Crystal record: Ru3RhAl4 (I4/mmm)

The starting structure is a guess, made by putting other elements into another crystal's structure, and relaxing or resizing it with learned potentials.

Our DFT code relaxed the cell in r2SCAN, with our DFT code's soft PAW datasets, plane waves to 500 eV, Gaussian smearing of 0.1 eV. That geometry also served for the hybrid HSE06 (our DFT code). A copy was also relaxed with PBEsol (our DFT code) and the machine-learned potential PET-OMAD-S.

Computing times, on virtual CPUs of a shared AMD EPYC server
Method | k-points | One run
r2SCAN (our DFT code) | 9×9×9 | 39 s on 1 CPU
r2SCAN (VASP) | 9×9×9 | not given
PBEsol (our DFT code) | 9×9×9 | 31 s on 1 CPU
MS-B86bl (VASP) | 9×9×9 | not given
r2SCAN+D3(BJ) (our DFT code) | 9×9×9 | 25 s on 1 CPU
HSE06 (our DFT code) | 9×9×9 | 44 s on 8 CPUs
HISS (our DFT code) | 9×9×9 | 46 s on 8 CPUs
PET-OMAD-S | n/a | under 1 s on 1 CPU
One run is the wall time to compute the 8-atom cell from scratch, at fixed geometry with those k-points, plus any analysis of its bands, orbitals and charges, which differs between methods.

HSE06 tends to make a metal's bands too wide and its moments too large, so a GGA is often nearer to measurement. The density of states is a broadened average over interpolated bands, and can be 20% or more from the value at the Fermi level itself.

data_Ru3RhAl4
_symmetry_space_group_name_H-M 'I4/mmm'
_symmetry_Int_Tables_number 139
_cell_length_a 4.208
_cell_length_b 4.208
_cell_length_c 11.948
_cell_angle_alpha 90
_cell_angle_beta 90
_cell_angle_gamma 90
loop_
_atom_site_label
_atom_site_fract_x
_atom_site_fract_y
_atom_site_fract_z
Al1 0 0.5 0.1254
Ru1 0 0 0
Ru2 0 0 0.2493
Rh1 0 0 0.5

Property | r2SCAN | HSE06 | PBEsol | PET-OMAD-S
Formation energy (eV/atom) | −0.857 | n/a | −0.769 | −0.769
Volume per atom (Å³) | 13.22 | n/a | 13.14 | 13.11
Bulk modulus (GPa) | n/a | n/a | 219 | 201
Density of states at E_F (states/eV per atom) | 0.54 | 0.41 | 0.57 | n/a
Shear modulus (GPa) | n/a | n/a | 118 | 106
Debye temperature from elasticity (K) | n/a | n/a | 536 | 508
Highest phonon at Γ (cm⁻¹) | n/a | n/a | 362 | 362

It has no band gap in r2SCAN, and the states at the Fermi level are mainly Ru d. It has none in HSE06 or HISS either.

At 0 K, PBEsol finds no imaginary vibration at the zone centre.